Relaxed surfaces of Cd2InBi5 (Cm)

Miller indices refer to the conventional cell with roughly a = 9.5 Å, b = 9.7 Å, c = 7.1 Å, beta = 130.9°. A slab's termination, or an adsorbate's site, needn't be the most stable one. Unless it was free, the lattice is the bulk crystal's, which may come from another functional.

A (11-1) slab (15 Bi, 6 Cd and 3 In atoms), relaxed in r2SCAN+rVV10 with the first 11 atoms held:
24
Lattice="6.6702 0 0 3.2406 6.2993 0 0 0 30.8548" pbc="T T F"
In 4.906 4.865 11.773
Bi 8.301 4.983 12.361
Bi 4.215 1.801 12.862
Cd 6.381 3.568 14.409
Bi 2.094 0.211 14.773
Bi 2.898 4.156 15.168
Cd 5.775 0.914 15.342
Bi 7.214 5.367 17.082
In 1.407 2.13 17.405
Bi 4.802 2.249 17.993
Bi 3.957 5.365 18.494
Bi 8.475 4.126 7.662
Cd 4.047 5.774 8.788
Bi 6.28 2.2 8.928
Bi 6.938 6.022 9.468
Cd 3.337 2.806 9.817
Bi 7.547 1.812 11.674
Cd 2.674 0.989 20.197
Bi 8.563 3.951 20.411
Bi 5.938 1.494 20.849
Cd 5.5 4.43 20.992
In 7.77 5.992 22.883
Bi 1.643 0.303 23.114
Bi 3.292 3.953 23.176

A (110) slab (15 Bi, 6 Cd and 3 In atoms), relaxed in r2SCAN+rVV10 with the first 8 atoms held:
24
Lattice="6.6702 0 0 -3.1712 6.261 0 0 0 29.5343" pbc="T T F"
Bi 5.593 0.995 12.915
Bi -2.369 4.679 12.897
Bi 1.044 3.408 13.511
Cd 2.603 0.79 13.797
Cd 3.21 2.788 15.776
In 1.735 5.726 15.792
Bi -1.54 5.249 16.155
Bi -0.273 2.362 16.638
Bi -0.094 4.822 7.082
Bi 1.59 2.264 7.174
Bi 5.531 0.756 7.63
Cd 3.767 4.314 7.763
Bi -0.379 5.246 10.128
In 5.198 2.346 10.185
Bi 2.132 2.385 10.192
Cd 2.73 5.495 10.3
Bi 2.212 3.725 18.495
Bi 4.144 1.213 18.896
Bi -2.367 6.129 19.303
Cd -0.679 3.646 19.571
In 1.579 2.751 21.589
Cd -0.232 5.616 21.814
Bi 4.804 1.756 21.909
Bi 3.362 5.429 22.161

A (110) slab (20 Bi, 8 Cd and 4 In atoms), relaxed in r2SCAN+rVV10 with the first 8 atoms held:
32
Lattice="6.6702 0 0 -3.1712 6.261 0 0 0 35.2009" pbc="T T F"
Cd 3.21 2.788 15.776
In 1.735 5.726 15.792
Bi -1.54 5.249 16.155
Bi -0.273 2.362 16.638
Bi 4.043 1.17 18.563
Bi 2.163 3.746 18.582
Bi -2.385 6.16 19.178
Cd -0.826 3.542 19.463
Bi 2.088 2.192 7.068
Bi 0.421 4.764 7.054
Bi 6.045 0.692 7.652
Cd 4.281 4.218 7.763
Bi 2.556 2.298 10.088
Bi 0.138 5.11 10.101
In -1.057 2.28 10.197
Cd 3.225 5.427 10.3
Bi -2.108 4.706 12.943
Bi 5.926 1.063 12.967
Cd 2.926 0.756 13.453
Bi 1.423 3.401 13.472
In 1.423 2.234 21.455
Cd -0.358 5.484 21.489
Bi 4.785 1.751 21.712
Bi 2.643 5.126 22.395
Bi 1.826 0.229 24.178
Bi 0.499 3.969 24.642
Bi 3.902 2.579 24.952
Cd 5.641 0.163 25.27
In -1.925 5.609 27.349
Cd -0.543 2.169 27.516
Bi 1.303 4.63 27.59
Bi 3.072 2.084 27.86

A (22-1) slab (20 Bi, 8 Cd and 4 In atoms), relaxed in r2SCAN+rVV10 with the first 12 atoms held:
32
Lattice="6.6702 0 0 0.0695 10.6461 0 0 0 26.834" pbc="T T F"
In 1.735 7.864 11.389
Bi 5.593 2.328 11.472
Bi 5.13 7.654 11.95
Cd 2.603 2.624 12.327
Bi 0.802 0.137 12.827
Cd 3.21 5.369 12.939
Bi 6.397 5.467 13.895
Bi 4.285 10.034 14.024
In 4.906 2.564 14.721
Bi 2.163 7.674 14.804
Bi 1.631 2.354 15.282
Cd 5.844 7.97 15.659
Bi 4.7 10.06 7.533
Bi 6.675 5.383 7.586
In 5.313 2.516 8.172
Bi 2.442 7.747 8.201
Bi 2.137 2.269 8.388
Cd 6.178 8.013 9.017
Cd 0.194 0.14 9.575
Bi 4.208 5.611 9.556
Bi 3.291 0.14 10.273
Bi 1.104 4.489 10.319
Bi 3.942 5.389 16.039
Cd 6.334 0.123 16.15
Bi 2.897 0.102 17.058
Bi 0.639 4.758 17.475
In 1.965 7.669 18.055
Bi 4.985 2.183 18.189
Bi 5.17 7.064 18.532
Cd 1.836 2.372 19.042
Bi 0.372 10.5 19.049
Cd 3.348 4.774 19.097

A (11-2) slab (20 Bi, 8 Cd and 4 In atoms), relaxed in r2SCAN+rVV10 with the first 13 atoms held:
32
Lattice="6.6702 0 0 2.9822 11.3584 0 0 0 26.4028" pbc="T T F"
Bi 3.957 9.458 11.03
Cd 3.141 0.401 11.497
In 8.078 6.108 11.688
Bi 6.328 1.289 11.864
Bi 4.802 6.503 12.139
Bi 3.973 3.289 12.926
Bi 8.506 9.024 13.477
Cd 5.516 9.918 13.622
Bi 7.386 3.988 14.153
Cd 2.882 6.289 14.62
In 4.837 0.638 14.812
Bi 6.069 7.177 14.988
Bi 1.562 1.033 15.263
Bi 4.96 7.893 7.081
Bi 5.111 3.66 7.543
Cd 7.173 5.702 7.99
Cd 2.689 9.436 8.205
In 1.865 0.357 8.503
Bi 3.335 5.889 8.725
Bi 5.001 0.797 9
Bi 6.823 8.492 9.461
Bi 1.965 3.054 10.417
Cd 5.706 4.087 10.435
Bi 3.577 9.265 16.053
Bi 5.048 3.628 16.422
Cd 2.044 4.634 16.852
Bi 7.395 10.318 17.41
In 4.259 6.574 17.826
Bi 7.367 7.17 18.027
Bi 2.579 1.775 18.055
Cd 6.372 0.829 18.347
Bi 6.735 3.8 18.935

A (22-1) slab (40 Bi, 16 Cd and 8 In atoms), relaxed in r2SCAN+rVV10 with the first 24 atoms held:
64
Lattice="6.6702 0 0 0.139 21.2921 0 0 0 27.7902" pbc="T T F"
Bi 5.593 2.328 11.472
Bi 5.662 12.974 11.472
Bi 5.13 7.654 11.95
Bi 5.2 18.3 11.95
Cd 2.603 2.624 12.327
Cd 2.673 13.27 12.327
Bi 0.802 0.137 12.827
Bi 0.872 10.783 12.827
Cd 3.21 5.369 12.939
Cd 3.28 16.015 12.939
Bi 6.397 5.467 13.895
Bi 6.467 16.113 13.895
Bi 4.285 10.034 14.024
Bi 4.354 20.68 14.024
In 4.906 2.564 14.721
In 4.976 13.21 14.721
Bi 2.163 7.674 14.804
Bi 2.233 18.32 14.804
Bi 1.631 2.354 15.282
Bi 1.701 13 15.282
Cd 5.844 7.97 15.659
Cd 5.914 18.616 15.659
Bi 4.043 5.482 16.16
Bi 4.112 16.128 16.16
Bi 4.717 20.738 7.517
Bi 4.887 10.03 7.551
Bi 6.72 16.007 7.578
Bi 2.512 18.329 8.082
In 5.219 2.574 8.184
In 5.41 13.114 8.231
Bi 1.925 2.444 8.418
Bi 2.238 12.94 8.364
Cd 6.355 7.644 8.6
Bi 2.65 7.855 8.794
Cd 6.239 18.677 8.965
Cd 0.117 0.147 9.559
Bi 4.651 5.482 9.59
Cd 0.296 10.603 9.626
Bi 4.271 16.273 9.563
Bi 3.161 0.256 10.212
Bi 3.38 10.787 10.226
Bi 1.174 15.121 10.304
Bi 1.102 4.577 10.527
In 1.839 18.587 11.246
In 1.53 7.943 11.597
Cd 6.356 0.135 16.173
Cd 6.388 10.781 16.241
Bi 3.039 21.268 16.91
Bi 2.89 10.809 17.172
Bi 0.708 15.302 17.22
In 1.702 7.694 18.039
In 1.474 18.37 17.996
Bi 4.843 2.136 18.142
Bi 0.476 4.764 18.104
Bi 5.262 13.003 18.164
Bi 4.648 18.246 18.526
Bi 5.045 8.218 18.55
Cd 1.861 2.221 18.975
Cd 2.137 13.216 19.048
Bi 0.255 21.174 19.139
Cd 3.244 4.842 19.278
Bi 0.43 10.719 19.278
Cd 3.38 15.681 19.256
Bi 5.609 5.916 20.46

A (11-2) slab (40 Bi, 16 Cd and 8 In atoms), relaxed in r2SCAN+rVV10 with the first 24 atoms held:
64
Lattice="11.7434 0 0 -3.3878 12.9031 0 0 0 26.9541" pbc="T T F"
Cd -0.509 3.515 11.497
Cd -2.202 9.967 11.497
In 6.266 0.19 11.688
In 4.572 6.642 11.688
Bi 1.16 0.659 11.864
Bi -0.534 7.11 11.864
Bi 5.815 3.458 12.139
Bi 4.121 9.91 12.139
Bi 2.497 3.444 12.926
Bi 0.803 9.895 12.926
Bi 9.195 0.517 13.477
Bi 7.501 6.968 13.477
Cd 9.299 3.635 13.622
Cd 7.605 10.086 13.622
Bi 4.039 0.32 14.153
Bi 2.345 6.772 14.153
Cd 5.121 5.261 14.62
Cd 3.427 11.712 14.62
In 0.152 1.935 14.812
In -1.542 8.387 14.812
Bi 6.789 2.404 14.988
Bi 5.095 8.855 14.988
Bi -0.299 5.203 15.263
Bi -1.993 11.655 15.263
Bi 6.102 9.85 7.235
Cd 3.753 7.991 7.933
Bi 1.327 9.707 7.943
Bi 3.001 3.223 7.992
Cd 8.309 5.904 8.069
Cd 6.679 12.59 8.13
In -2.179 11.239 8.198
In -0.915 4.495 8.511
Cd 5.843 2.651 8.6
Bi 5.414 5.725 8.746
Bi 0.361 1.687 8.945
Bi 3.895 11.274 9.024
Bi -1.577 8.213 9.063
Bi 8.267 1.59 9.671
Bi 7.066 8.409 9.747
Bi 1.815 5.152 10.211
Bi 0.222 11.638 10.337
Cd 3.667 1.816 10.533
Cd 1.961 8.264 10.472
Bi 8.543 4.82 11.028
Bi 6.85 11.476 11.143
Bi 8.208 5.106 15.985
Bi 6.486 11.774 16.19
Bi 1.588 9.234 16.527
Bi 2.997 2.552 16.639
Cd 3.292 6.216 16.945
Cd 1.741 12.514 16.951
Bi 9.684 1.942 17.294
Bi 7.278 8.07 17.374
Cd -1.532 7.274 17.658
In 5.667 3.542 17.786
Bi 0.766 4.395 17.994
In 4.126 10.627 18.049
Bi -1.309 10.749 18.079
Cd 0.147 0.527 18.53
Bi 7.105 1.059 18.713
Bi 5.383 6.25 18.941
Bi 1.083 7.339 18.923
Bi 3.062 0.646 19.022
Bi 7.341 10.559 19.121

A (001) slab (15 Bi, 6 Cd and 3 In atoms), relaxed in r2SCAN+rVV10 with the first 8 atoms held:
24
Lattice="6.6702 0 0 -0.2584 6.6652 0 0 0 28.3536" pbc="T T F"
Bi 1.044 1.085 12.553
Cd 3.21 3.337 13.219
Bi 6.397 4.294 13.31
Bi 4.043 6.559 13.31
Bi 5.13 2.364 15.51
Bi 2.163 5.218 15.51
In 1.735 1.804 15.724
Cd 5.844 6.075 15.801
Bi 4.601 4.783 7.1
Cd 0.152 0.158 7.403
Bi 3.065 0.634 8.069
Bi 0.515 3.088 8.069
In 4.931 5.126 10.129
Bi 5.532 1.8 10.313
Bi 1.585 5.598 10.313
Cd 2.597 2.7 10.4
Bi 4.276 4.445 17.89
Cd 0.016 0.017 18.546
Bi 3.215 0.985 18.625
Bi 0.86 3.251 18.625
Bi 5.445 1.911 20.702
Bi 1.698 5.515 20.702
In 4.976 5.173 21.003
Cd 1.945 2.022 21.463

A (010) slab (25 Bi, 10 Cd and 5 In atoms), relaxed in r2SCAN+rVV10:
40
Lattice="7.084 0 0 0.9813 6.9494 0 0 0 37.8054" pbc="T T F"
Bi 5.37 4.528 7.406
Bi 5.91 1.463 7.833
In 3.131 0.125 8.677
Cd 1.397 2.417 9
Bi 0.785 5.335 8.985
Cd 3.823 4.044 9.861
Bi 5.786 1.178 10.871
Bi 6.531 4.207 11.579
Bi 2.752 1.659 11.721
Bi 2.816 5.662 12.227
Cd 5.28 5.802 13.926
In 0.781 2.979 14.138
Bi 4.721 1.942 14.346
Cd 7.981 6.725 14.319
Bi 3.047 4.594 15.709
Bi 2.237 0.864 16.135
Bi 6.45 4.596 16.675
Bi 6.114 1.377 17.251
Cd 1.667 2.115 18.903
Cd 4.332 3.457 18.903
Bi 1.704 5.124 18.903
In 4.79 6.593 18.903
Bi 6.114 1.377 20.554
Bi 6.45 4.596 21.13
Bi 2.237 0.864 21.67
Bi 3.047 4.594 22.097
Bi 4.721 1.942 23.46
Cd 7.981 6.725 23.487
In 0.781 2.979 23.668
Cd 5.28 5.802 23.88
Bi 2.816 5.662 25.579
Bi 2.752 1.659 26.084
Bi 6.531 4.207 26.227
Bi 5.786 1.178 26.934
Cd 3.823 4.044 27.944
Cd 1.397 2.417 28.805
Bi 0.785 5.335 28.82
In 3.131 0.125 29.128
Bi 5.91 1.463 29.972
Bi 5.37 4.528 30.4

A (11-1) slab (30 Bi, 12 Cd and 6 In atoms), relaxed in r2SCAN+rVV10 with the first 24 atoms held:
48
Lattice="7.084 0 0 0.9813 11.8628 0 0 0 31.3562" pbc="T T F"
Bi 1.97 0.111 11.952
Bi 6.003 6.043 11.952
In 3.519 3.794 12.275
In 7.552 9.725 12.275
Bi 5.178 0.829 12.862
Bi 2.126 6.761 12.862
Bi 0.478 3.007 13.364
Bi 4.511 8.938 13.364
Cd 3.04 1.889 14.91
Cd 7.073 7.82 14.91
Bi 5.178 4.166 15.274
Bi 2.126 10.097 15.274
Bi 1.97 5.256 15.67
Bi 6.003 11.187 15.67
Cd 0.403 1.215 15.843
Cd 4.436 7.146 15.843
Bi 5.022 1.972 17.584
Bi 1.97 7.903 17.584
In 6.57 5.654 17.907
In 3.519 11.586 17.907
Bi 1.145 2.69 18.494
Bi 5.178 8.621 18.494
Bi 3.53 4.867 18.996
Bi 7.562 10.799 18.996
Bi 6.032 4.577 7.319
Bi 0.956 6.883 7.765
Bi 4.717 0.991 7.946
Cd 3.795 6.06 8.499
Cd 1.11 11.696 8.821
Bi 5.828 8.08 9.633
Bi 2.021 2.262 9.668
Bi 5.971 3.046 9.925
Bi 2.584 9.482 10
Cd 1.37 5.243 10.228
Cd 5.318 11.025 10.168
Cd 6.027 3.76 20.538
Cd 3 9.713 20.606
Bi 4.218 0.118 20.85
Bi 0.982 6.115 20.864
Bi 0.804 1.498 21.431
Cd 3.396 3.063 21.429
Bi 4.862 6.903 21.47
Cd 7.462 9.174 21.711
Bi 4.896 9.733 23.05
Bi 1.27 4.245 23.27
In 5.439 1.722 23.443
In 2.348 7.688 23.503
Bi 4.321 4.747 23.784

A (31-2) slab (20 Bi, 8 Cd and 4 In atoms), relaxed in r2SCAN+rVV10 with the first 16 atoms held:
32
Lattice="7.1724 0 0 2.4606 11.6859 0 0 0 24.1569" pbc="T T F"
Bi 5.454 4.223 10.053
Bi 6.057 10.051 10.071
Cd 3.271 1.423 10.727
Cd 1.231 3.451 10.675
In 4.387 7.297 10.915
Bi 9.199 9.638 10.871
Bi 7.643 6.45 11.013
Bi 6.356 1.171 11.28
Bi 2.868 4.918 12.894
Bi 4.725 10.776 12.877
Cd 7.675 10.004 13.499
Cd 2.542 7.976 13.55
In 1.197 2.164 13.739
Bi 6.009 4.505 13.694
Bi 4.454 1.317 13.836
Bi 5.627 7.724 14.104
Bi 6.712 3.542 7.311
Cd 6.422 6.536 7.6
Cd 4.508 8.554 7.718
Bi 8.24 9.523 7.692
Bi 2.587 3.268 8.016
In 5.122 0.967 8.166
Bi 3.545 11.355 8.347
Bi 2.282 6.437 8.451
Bi 1.482 5.389 15.636
Bi 3.961 10.934 15.966
Cd 4.395 4.629 16.313
Bi 8.167 11.478 16.301
Bi 3.679 7.693 16.514
Cd 6.491 2.785 16.588
In 7.576 8.378 16.561
Bi 2.273 2.295 16.67

A (021) slab (15 Bi, 6 Cd and 3 In atoms), relaxed in r2SCAN+rVV10 with the first 8 atoms held:
24
Lattice="7.1724 0 0 -0.0646 9.2484 0 0 0 23.8976" pbc="T T F"
Bi 2.2 1.785 10.798
In 5.051 6.831 11.203
Cd 5.149 0.905 11.255
Bi 1.135 6.402 11.941
Bi 6.674 3.165 12.646
Bi 3.532 4.063 12.588
Cd 0.017 0.044 13.092
Bi 3.038 8.684 13.1
Bi 5.627 6.691 7.319
Cd 1.163 5.602 7.622
In 1.061 2.504 7.806
Bi 4.281 1.547 8.403
Bi 2.896 7.697 9.027
Bi 6.931 8.969 8.968
Bi 5.903 4.269 9.305
Cd 2.907 4.59 9.603
Bi 5.75 6.378 14.623
Cd 1.503 5.431 14.806
In 1.92 2.153 14.954
Bi 5.226 1.974 15.207
Bi 3.116 7.732 16.045
Bi 7.08 8.817 16.039
Cd 3.608 4.589 16.459
Bi 6.524 4.263 16.805

A (20-1) slab (15 Bi, 6 Cd and 3 In atoms), relaxed in r2SCAN+rVV10 with the first 8 atoms held:
24
Lattice="7.1724 0 0 -0.7289 7.1353 0 0 0 27.4343" pbc="T T F"
Bi 2.755 3.989 11.854
In 5.116 1.857 12.821
Bi 1.2 1.117 13.246
Bi 5.454 5.828 13.246
Cd 1.231 5.365 14.123
Cd 3.271 3.523 14.972
Bi 3.597 0.455 15.58
Bi 6.356 3.511 15.58
Bi 6.939 0.211 7.452
In 1.18 5.411 8.567
Cd 4.969 1.99 8.794
Bi 1.903 2.246 8.86
Bi 4.403 5.014 8.86
Cd 7.01 0.147 10.502
Bi 3.221 0.054 10.898
Bi 6.718 3.925 10.898
Bi 6.759 0.373 16.444
In 1.338 5.269 17.421
Bi 2.367 2.097 18.036
Bi 4.598 4.568 18.036
Cd 5.343 1.652 18.964
Cd -0.524 6.95 19.567
Bi -0.094 3.968 19.914
Bi 2.486 6.825 19.914

A (112) slab (30 Bi, 12 Cd and 6 In atoms), relaxed in r2SCAN+rVV10 with the first 17 atoms held:
48
Lattice="6.6702 0 0 -2.6543 17.4582 0 0 0 27.377" pbc="T T F"
Bi -0.015 3.916 11.673
Bi 1.044 0.393 12.006
Bi 2.68 10.055 12.018
Bi 4.301 1.759 12.364
Cd -0.309 9.327 12.556
Bi 5.389 6.426 13.18
In 1.994 7.024 13.213
Cd 0.556 15.91 13.327
Bi 3.743 15.027 13.705
Bi 4.802 11.504 14.038
Bi 2.422 3.707 14.05
Bi 1.389 12.87 14.396
Cd 6.103 2.979 14.588
Bi 5.13 0.078 15.212
In 1.735 0.676 15.245
Cd 0.298 9.562 15.359
Bi 3.484 8.679 15.737
Cd 3.865 17.141 7.328
Bi 0.891 17.29 8.077
Bi 4.182 14.284 8.33
Cd 2.511 4.347 8.692
Bi 1.147 1.77 9.003
Cd 3.323 11.41 8.969
In 4.754 2.483 9.093
Bi 4.211 8.654 9.773
Bi 0.38 10.591 9.786
Bi 1.655 6.797 9.935
Cd -0.487 15.605 10.265
Bi 2.646 15.987 10.387
Bi -1.331 12.793 11.109
In 1.773 13.154 11.293
Cd 3.546 4.877 11.354
Bi 4.652 5.264 16.013
Bi -0.746 14.693 16.087
Bi 1.235 6.468 16.673
Cd 2.95 14.131 16.819
Cd 0.241 3.303 17.245
In -1.171 11.703 17.245
Bi 2.33 11.173 17.463
Bi 3.337 2.719 17.904
Bi -0.832 17.383 18.13
Bi -0.461 8.618 18.242
Bi 2.146 16.649 18.246
Cd 3.383 7.752 18.892
In 5.352 5.33 19.279
Bi 1.966 5.068 19.386
Bi 5.768 1.933 19.532
Bi 1.7 9.753 20.07

A (112) slab (45 Bi, 18 Cd and 9 In atoms), relaxed in r2SCAN+rVV10 with the first 16 atoms held:
72
Lattice="6.6702 0 0 -2.6543 17.4582 0 0 0 33.4736" pbc="T T F"
Bi 5.13 0.078 15.212
In 1.735 0.676 15.245
Cd 0.298 9.562 15.359
Bi 3.484 8.679 15.737
Bi 4.543 5.156 16.07
Bi -0.491 14.817 16.083
Bi 1.13 6.522 16.428
Cd 3.19 14.09 16.62
Bi 2.218 11.188 17.245
In -1.177 11.786 17.277
Cd 0.039 3.214 17.391
Bi 3.226 2.331 17.77
Bi -0.75 8.47 18.115
Bi 1.63 16.266 18.102
Bi 0.872 0.174 18.46
Cd 2.931 7.742 18.653
Cd -1.949 17.439 7.525
Bi 3.681 0.464 7.735
Bi 3.871 14.582 7.805
In 6.019 2.428 8.437
Bi 2.299 6.381 8.968
Cd 2.822 11.987 8.959
Cd 4.511 4.648 9.374
Bi 0.086 10.832 9.541
Bi 3.685 9.03 9.592
Bi 2.212 2.161 9.83
Cd -0.762 15.387 9.775
Bi 2.255 16.114 9.875
Bi -1.791 12.752 11.098
In 1.256 13.456 11.281
Bi -0.2 3.997 11.702
Cd 2.544 5.691 11.732
Bi -1.63 17.404 11.795
Bi 1.967 10.125 11.915
Cd -1.172 9.128 11.995
Bi 4.312 1.769 12.313
Bi 5.13 6.35 13.173
Cd 0.518 15.981 13.276
In 1.263 7.568 13.408
Bi 3.524 14.978 13.728
Bi 4.811 11.345 13.943
Bi 2.535 3.649 14.047
Bi 1.165 12.684 14.436
Cd -0.448 2.951 14.593
Bi 2.012 4.827 19.277
In 5.354 5.406 19.448
Cd 3.09 14.129 19.727
Bi 5.544 2.07 19.991
Bi 0.012 13.786 20.044
Bi 4.349 11.528 20.18
Bi 1.442 9.635 20.255
Cd 2.939 0.759 20.86
Bi -1.779 15.904 21.485
Bi -0.291 7.458 21.712
Cd 3.825 8.929 22.01
Bi 1.571 3.062 22.051
In 1.697 15.889 22.051
Bi 1.387 12.252 22.49
Bi 4.372 4.473 22.569
Cd -1.436 11.524 23.087
Bi 5.939 1.129 23.702
Bi 2.915 6.806 23.987
Cd 3.013 0.638 24.053
In 0.223 9.26 24.234
Bi -2.007 14.46 24.224
Cd -0.014 6.089 24.51
Bi 1.629 14.389 24.615
Bi 3.178 10.252 24.858
In 1.974 3.681 25.072
Bi 5.193 3.55 25.377
Bi -1.745 17.092 25.75
Bi 4.803 7.907 26.146

A (311) slab (35 Bi, 14 Cd and 7 In atoms), relaxed in r2SCAN+rVV10 with the first 22 atoms held:
56
Lattice="11.6642 0 0 -2.0741 11.7212 0 0 0 26.3389" pbc="T T F"
Cd -2.029 11.701 11.015
Bi 5.374 0.578 11.118
Bi 4.102 5.266 11.28
Cd 9.483 6.237 11.772
In 0.792 10.233 11.844
Bi 7.071 4.255 11.86
Bi 0.54 4.898 12.185
Bi 6.718 10.935 12.423
Cd 4.007 8.567 12.746
Bi 9.336 9.165 12.849
Bi 10.138 2.132 13.011
Cd 3.855 3.103 13.503
Bi 1.443 1.121 13.591
In 6.829 7.098 13.575
Bi 6.576 1.764 13.916
Bi 1.09 7.801 14.154
Cd 10.044 5.433 14.477
Bi 3.708 6.031 14.58
Bi 2.436 10.719 14.742
Cd 7.818 11.69 15.234
In 1.201 3.964 15.306
Bi 5.405 9.708 15.322
Bi 5.681 10.214 7.423
Bi 2.562 7.612 7.523
In 2.46 4.089 7.901
Cd -0.01 6.232 7.935
Bi 5.475 0.476 8.045
Cd 8.143 11.388 8.325
Bi 5.088 6 8.407
Bi -0.628 11.357 8.543
Bi 8.872 5.448 8.9
Cd 6.473 3.159 8.977
Bi -0.381 3.571 9.498
Bi 9.977 8.491 9.527
Bi 6.435 8.499 9.894
Cd 3.573 9.528 9.887
In 8.791 1.625 10.102
Bi 1.378 7.514 10.493
Bi 2.812 2.355 10.704
Bi 7.233 4.331 15.693
Bi -1.195 10.565 15.797
Cd 4.243 1.891 16.133
Bi 9.96 2.942 16.474
Bi 7.384 7.542 16.822
Bi -0.66 6.842 17.099
In 7.334 0.959 17.221
Cd 1.963 8.156 17.184
Bi 4.539 6.551 17.551
Bi 2.506 10.954 17.902
Bi 2.332 3.283 18.024
Cd 7.247 10.583 17.97
Bi 5.599 3.664 18.326
Bi 1.739 0.257 18.401
Cd 8.172 5.269 18.713
In 9.722 9.157 18.738
Bi -0.727 4.423 18.996

A (132) slab (30 Bi, 12 Cd and 6 In atoms), relaxed in r2SCAN+rVV10 with the first 18 atoms held:
48
Lattice="11.6642 0 0 -2.705 11.6318 0 0 0 24.7142" pbc="T T F"
Bi 10.221 2.661 10.507
Cd 3.438 9.333 10.718
Bi 1.919 5.871 11.004
Bi 2.872 0.518 11.146
Bi 8.82 8.318 11.112
In 6.093 11.25 11.282
Cd 7.248 5.396 11.38
Bi 0.717 8.746 11.991
Bi 5.85 8.074 12.252
Cd 1.772 3.114 12.463
Bi -2.451 11.284 12.748
Bi 7.154 2.099 12.856
Bi 10.166 5.931 12.89
In 4.427 5.031 13.027
Cd 2.878 10.808 13.124
Bi 10.716 2.527 13.735
Bi 4.185 1.855 13.996
Cd 9.066 8.527 14.207
Cd 9.406 9.131 7.465
Bi 3.325 9.317 7.747
Bi 9.041 1.575 7.818
In 3.381 0.459 7.87
Cd 1.53 6.25 7.907
Bi 6.78 10.16 8.379
Bi 8.003 6.556 8.503
Bi 0.38 9.048 8.663
In -0.983 5.212 8.753
Cd 7.348 3.727 8.917
Bi 4.283 6.501 9.068
Bi 6.348 0.559 9.244
Bi 1.456 2.685 9.256
Cd -2.485 11.474 9.566
Bi 4.834 3.408 10.382
Bi 7.571 5.07 14.412
Bi 2.424 7.961 14.584
Bi 5.513 11.321 14.91
Cd 1.211 4.57 15.042
In -0.324 11.126 15.231
Bi 6.331 8.022 15.273
Bi -0.341 7.13 15.605
Bi 3.918 5.282 15.972
Cd 7.318 2.542 16.131
Cd 8.416 10.489 16.152
Bi 2.738 10.562 16.197
Bi 0.445 1.899 16.469
In 9.969 4.29 16.711
Bi 4.569 2.432 16.963
Bi 9.378 0.905 17.565
